Relaxed point defects in Ga4In2S5Se (Cc)

Each is one defect in a periodic cell, named by the atoms that it adds and removes. Nearby atoms may have rearranged, and its site needn't be the most stable one. Unless it was free, the lattice is the bulk crystal's, which may come from another functional.

S in place of one Ga atom (Ga23In12S31Se6, charge -3), relaxed in r2SCAN+rVV10:
72
Lattice="11.097 0 -0.0008 5.5485 9.6264 -0.0004 -0.0235 0 15.9709" pbc="T T T"
S 1.946 0.996 1.31
S 9.174 1.091 1.304
Se 11.195 4.264 1.372
Se 5.599 7.465 1.64
Se 5.653 1.014 1.661
S 3.76 4.35 1.708
S 7.349 4.287 1.684
S 12.895 7.43 1.748
S 9.323 7.561 1.672
Ga 11.141 1.971 2.182
Ga 7.579 2.161 2.65
Ga 7.516 8.661 2.622
Ga 12.988 5.315 2.701
Ga 5.581 5.312 2.82
Ga 11.13 8.485 2.858
In 3.595 2.118 2.969
In 9.322 5.335 2.965
In 14.783 8.775 3.004
S 11.02 1.649 4.319
In 7.111 9.163 5.149
In 7.949 2.11 5.253
In 12.789 5.11 5.299
Ga 5.6 5.363 5.268
Ga 11.059 8.541 5.327
Ga 3.746 2.071 5.611
Ga 9.353 5.475 5.602
Ga 14.632 8.616 5.628
S 5.706 1.049 6.222
S 5.477 7.482 6.258
S 9.207 7.63 6.333
S 3.86 4.273 6.391
S 7.418 4.407 6.36
S 12.818 7.427 6.398
S 10.948 4.336 6.673
S 9.142 0.801 6.934
S 2.194 1.123 6.893
Se 11.136 2.226 9.421
Se 11.135 8.658 9.422
Se 5.595 5.436 9.451
S 3.712 2.05 9.647
S 7.222 2.202 9.613
S 9.23 5.236 9.62
S 12.804 5.381 9.598
S 14.798 8.395 9.644
S 7.224 8.59 9.597
Ga 1.832 1.054 10.562
Ga 7.379 4.268 10.613
Ga 12.91 7.459 10.584
In 9.18 1.056 10.706
Ga 11.061 4.303 10.712
In 9.185 7.496 10.734
Ga 5.512 1.1 10.752
In 3.648 4.294 10.782
Ga 5.521 7.5 10.768
In 1.814 1.055 13.174
Ga 5.508 1.068 13.224
In 7.337 4.278 13.212
Ga 11.058 4.294 13.193
Ga 5.506 7.477 13.24
In 12.885 7.483 13.187
Ga 9.18 1.063 13.314
Ga 9.201 7.497 13.339
Ga 3.659 4.297 13.373
S 3.773 2.183 14.34
S 10.952 2.226 14.288
S 9.32 5.392 14.331
S 14.858 8.591 14.331
S 7.328 2.016 14.352
S 12.877 5.232 14.355
S 5.413 5.439 14.389
S 7.333 8.429 14.355
S 10.955 8.647 14.355

S in place of one Ga atom (Ga23In12S31Se6, charge +2, atomic moments summing to 0.6 μB), loosely relaxed in r2SCAN+rVV10:
72
Lattice="11.097 0 -0.0008 5.5485 9.6264 -0.0004 -0.0235 0 15.9709" pbc="T T T"
Se 5.619 0.968 1.414
Se 11.205 4.214 1.453
Se 5.656 7.348 1.486
S 12.867 7.461 1.541
S 9.273 7.61 1.537
S 1.673 1.033 1.568
S 3.749 4.387 1.551
S 9.136 1.368 1.723
S 7.362 4.083 1.723
Ga 13.021 5.383 2.566
Ga 7.453 8.581 2.589
In 3.665 2.135 2.696
Ga 11.106 8.527 2.664
Ga 11.139 2.169 2.778
Ga 5.484 5.274 2.802
In 9.304 5.433 2.785
In 14.752 8.535 2.789
S 7.785 2.409 2.91
Ga 11.104 2.183 5.248
In 12.968 5.363 5.184
Ga 11.14 8.53 5.153
In 7.436 8.577 5.188
Ga 3.675 2.203 5.299
Ga 5.513 5.317 5.27
Ga 9.282 5.372 5.372
Ga 14.77 8.566 5.389
S 5.383 0.959 6.293
S 1.836 1.219 6.326
S 5.467 7.414 6.305
S 9.409 7.472 6.334
S 3.802 4.232 6.398
S 11.025 4.223 6.359
S 12.912 7.619 6.36
S 9.5 0.965 6.485
S 7.38 4.569 6.465
In 7.401 2.161 6.945
Se 11.151 2.231 9.474
Se 5.573 5.43 9.464
Se 11.148 8.618 9.456
S 3.698 2.025 9.572
S 7.276 2.178 9.563
S 9.269 5.239 9.578
S 12.795 5.385 9.593
S 14.794 8.419 9.578
S 7.247 8.59 9.568
Ga 1.86 1.029 10.583
Ga 7.411 4.324 10.568
Ga 12.953 7.449 10.609
Ga 5.452 1.062 10.718
Ga 5.519 7.534 10.738
In 9.254 1 10.774
In 3.619 4.254 10.781
Ga 11.068 4.326 10.758
In 9.172 7.476 10.766
In 1.821 1.052 13.191
Ga 5.511 1.083 13.213
In 7.37 4.258 13.17
Ga 11.058 4.292 13.235
Ga 5.511 7.502 13.224
In 12.922 7.468 13.212
Ga 9.195 1.057 13.371
Ga 3.645 4.269 13.377
Ga 9.19 7.484 13.372
S 7.331 2.02 14.341
S 10.965 2.217 14.321
S 5.435 5.427 14.309
S 10.967 8.656 14.322
S 3.783 2.162 14.363
S 12.883 5.221 14.382
S 9.307 5.378 14.359
S 7.332 8.436 14.371
S 14.877 8.594 14.377

S in place of one Ga atom (Ga23In12S31Se6, charge -2, atomic moments summing to 0.6 μB), relaxed in r2SCAN+rVV10:
72
Lattice="11.097 0 -0.0008 5.5485 9.6264 -0.0004 -0.0235 0 15.9709" pbc="T T T"
Se 11.185 4.38 1.314
S 9.202 1.134 1.4
S 1.825 1.057 1.482
Se 5.605 1.018 1.612
S 3.765 4.361 1.65
Se 5.604 7.463 1.647
S 7.323 4.265 1.654
S 12.891 7.511 1.72
S 9.26 7.65 1.669
Ga 11.067 2.181 2.29
Ga 13.02 5.379 2.612
Ga 7.502 2.148 2.656
Ga 7.445 8.68 2.703
Ga 5.57 5.299 2.804
In 9.263 5.393 2.841
Ga 11.1 8.521 2.841
In 3.609 2.161 2.964
In 14.78 8.747 2.997
S 10.801 2.073 4.464
In 7.877 2.046 5.241
In 12.939 5.179 5.196
Ga 5.602 5.29 5.264
Ga 11.115 8.523 5.313
In 7.377 8.801 5.323
Ga 9.328 5.375 5.436
Ga 3.704 2.031 5.59
Ga 14.729 8.605 5.642
S 5.639 0.998 6.264
S 11.016 4.109 6.322
S 7.448 4.354 6.335
S 5.501 7.377 6.323
S 3.863 4.222 6.406
S 12.872 7.405 6.38
S 9.348 7.458 6.397
S 2.092 1.081 6.795
S 9.09 0.773 6.946
Se 11.138 2.232 9.45
Se 11.144 8.659 9.446
Se 5.604 5.435 9.469
S 3.714 2.042 9.631
S 7.23 2.201 9.609
S 9.252 5.235 9.613
S 12.794 5.381 9.603
S 14.806 8.396 9.648
S 7.233 8.59 9.602
Ga 1.844 1.052 10.569
Ga 7.398 4.264 10.609
Ga 12.922 7.458 10.596
In 9.176 1.052 10.72
Ga 11.062 4.308 10.746
In 9.19 7.492 10.748
Ga 5.516 1.112 10.757
In 3.647 4.282 10.777
Ga 5.527 7.508 10.777
In 1.818 1.066 13.177
Ga 5.506 1.083 13.234
In 7.35 4.283 13.208
Ga 11.061 4.305 13.221
Ga 5.514 7.494 13.247
In 12.898 7.492 13.195
Ga 9.186 1.071 13.326
Ga 3.662 4.297 13.371
Ga 9.2 7.506 13.35
S 10.959 2.232 14.303
S 9.318 5.403 14.347
S 14.864 8.603 14.348
S 7.333 2.025 14.361
S 3.769 2.189 14.357
S 12.89 5.242 14.361
S 5.42 5.445 14.376
S 7.338 8.447 14.37
S 10.962 8.654 14.353

One interstitial Ga atom (Ga65In32S80Se16, charge +2, atomic moments summing to 0.7 μB), relaxed in r2SCAN+rVV10:
193
Lattice="-11.097 -12.8352 0.0008 11.097 -12.8352 -0.0008 11.0734 0 15.9701" pbc="T T T"
Se 0.099 -21.469 1.52
Se 5.643 -18.263 1.522
Se 0.091 -15.054 1.518
Se 5.649 -11.848 1.508
Se 0.097 -8.637 1.512
Se 5.651 -5.431 1.509
Se 0.116 -2.204 1.536
S 3.749 -21.281 1.64
S 1.752 -18.213 1.631
S -1.804 -18.058 1.628
S -3.815 -14.993 1.643
S 7.304 -15.004 1.625
S 3.746 -14.858 1.622
Se -5.483 -11.841 1.643
S 1.756 -11.796 1.616
S 9.305 -11.65 1.627
S -1.793 -11.65 1.622
S -3.792 -8.57 1.629
S 7.305 -8.586 1.617
S 3.751 -8.44 1.618
S 1.75 -5.379 1.623
S -1.791 -5.215 1.625
S 1.808 -24.652 1.705
S -7.363 -14.823 1.731
Ga 1.905 -20.282 2.643
Ga -3.641 -17.087 2.639
Ga 7.457 -17.082 2.632
Ga 1.909 -13.874 2.626
Ga 7.451 -10.664 2.625
Ga 1.911 -7.47 2.625
Ga -3.558 -10.609 2.651
Ga 5.564 -20.351 2.794
In -1.875 -20.288 2.813
Ga 0.016 -17.154 2.782
In 3.681 -17.081 2.816
In -1.858 -13.88 2.82
Ga 5.559 -13.947 2.771
In 9.22 -13.88 2.819
Ga 0.034 -10.737 2.775
In 3.686 -10.673 2.8
Ga 11.065 -10.704 2.797
Ga 5.567 -7.544 2.773
In -1.849 -7.441 2.811
Ga 0.018 -4.32 2.79
In 3.685 -4.34 2.837
Ga 1.85 -1.058 2.769
In 3.669 -23.425 2.943
Ga -5.49 -13.976 2.882
In 1.874 -20.305 5.248
In -3.667 -17.107 5.242
In 7.425 -17.103 5.232
In 1.875 -13.896 5.227
In 7.419 -10.684 5.228
In 1.879 -7.484 5.227
Ga 5.557 -20.326 5.277
Ga 0.01 -17.128 5.264
Ga -5.52 -13.929 5.348
Ga 5.558 -13.918 5.253
In -3.67 -10.684 5.262
Ga 0.018 -10.705 5.256
Ga 11.102 -10.708 5.29
Ga 5.559 -7.509 5.258
Ga 0.005 -4.298 5.273
Ga 3.696 -17.099 5.413
Ga -1.847 -13.896 5.418
Ga 9.238 -13.896 5.417
In 12.956 -13.901 5.355
Ga 3.699 -10.683 5.396
Ga -1.842 -7.468 5.407
Ga 9.239 -7.472 5.409
Ga 3.699 -4.271 5.446
Ga 3.696 -23.497 5.522
S 7.386 -21.266 6.404
S 5.474 -18.256 6.366
S -1.72 -18.218 6.416
S 9.374 -18.218 6.418
S 1.829 -18.057 6.412
S -0.075 -15.056 6.361
S 10.991 -15.072 6.398
S 3.828 -15.004 6.409
S -3.696 -14.866 6.444
S 7.374 -14.854 6.405
S -5.611 -11.843 6.404
S -1.716 -11.798 6.409
S 5.47 -11.847 6.351
S 9.37 -11.801 6.415
S 1.834 -11.643 6.397
S -0.074 -8.636 6.356
S 3.828 -8.593 6.407
S 11.015 -8.635 6.363
S 7.378 -8.437 6.405
S 5.476 -5.436 6.363
S 1.83 -5.234 6.411
S 3.827 -21.393 6.462
S 12.915 -11.633 6.462
S 3.835 -2.186 6.46
Se 5.602 -13.831 9.435
Se 0.003 -10.599 9.437
Se 5.591 -20.254 9.487
Se 0.033 -17.044 9.485
Se 11.138 -17.037 9.491
S 1.675 -13.893 9.52
Se 16.683 -13.827 9.498
S 3.693 -10.8 9.535
Se 11.137 -10.62 9.495
Se 5.59 -7.403 9.488
S 7.237 -23.509 9.593
S 9.237 -20.441 9.593
S 3.692 -17.275 9.559
S 7.246 -17.093 9.594
S -1.864 -14.025 9.595
S 9.248 -14.025 9.599
S 12.794 -13.882 9.595
S 14.788 -10.82 9.601
S 7.262 -10.661 9.552
S 9.244 -7.605 9.595
S 1.691 -7.46 9.588
S 12.786 -7.475 9.589
S 3.694 -4.398 9.6
S 7.24 -4.257 9.594
Ga 1.831 -11.796 10.46
Ga 7.401 -21.431 10.596
Ga 1.846 -18.234 10.584
Ga 12.951 -18.215 10.595
In 3.618 -15.021 10.645
Ga 7.401 -15.007 10.563
Ga 12.948 -11.803 10.601
Ga 7.404 -8.59 10.583
Ga 7.395 -2.181 10.599
Ga 11.051 -21.35 10.737
Ga 5.507 -18.157 10.739
Ga -0.045 -14.936 10.713
Ga 5.516 -11.716 10.651
In 3.622 -8.583 10.747
In 9.18 -18.216 10.778
In 14.721 -15.003 10.785
Ga 11.066 -14.938 10.751
In -1.93 -11.79 10.768
In 9.172 -11.789 10.771
Ga 16.601 -11.725 10.755
In 14.72 -8.587 10.777
Ga 11.053 -8.519 10.752
In 9.165 -5.38 10.78
Ga 5.504 -5.302 10.754
In 1.747 -11.745 13.04
Ga 5.537 -11.722 13.116
In 7.368 -21.405 13.196
Ga 11.05 -21.373 13.219
Ga 5.506 -18.182 13.217
In 12.921 -18.18 13.197
Ga 3.632 -15.054 13.227
In 7.444 -15.031 13.178
Ga 11.072 -14.959 13.232
In 12.917 -11.776 13.203
Ga 16.596 -11.75 13.234
In 7.371 -8.564 13.188
Ga 11.047 -8.545 13.23
In 12.909 -5.377 13.184
Ga 5.502 -5.325 13.235
In 7.353 -2.154 13.201
Ga 10.998 -2.152 13.208
Ga 9.186 -24.611 13.366
Ga 9.205 -18.205 13.376
Ga 14.742 -14.986 13.382
Ga 9.189 -11.779 13.37
Ga 14.738 -8.572 13.374
Ga 3.638 -8.509 13.355
Ga 9.183 -5.363 13.377
S 5.374 -13.82 14.216
S 10.983 -23.46 14.315
S 5.416 -20.239 14.328
S 10.969 -17.031 14.333
S 1.834 -13.987 14.286
S 16.513 -13.821 14.336
S 3.744 -10.713 14.278
S 10.955 -10.617 14.329
S 5.417 -7.411 14.332
S 10.971 -4.195 14.327
S 12.873 -20.441 14.371
S 9.327 -20.296 14.382
S 7.327 -17.246 14.373
S 3.767 -17.065 14.352
S 14.87 -17.079 14.39
S 12.879 -14.024 14.384
S 9.327 -13.87 14.386
S 7.295 -10.832 14.356
S 18.428 -10.819 14.372
S 14.866 -10.66 14.386
S 12.871 -7.609 14.375
S 9.314 -7.456 14.384
S 7.325 -4.401 14.382
S 9.323 -1.036 14.377
Ga 3.648 -12.859 15.954
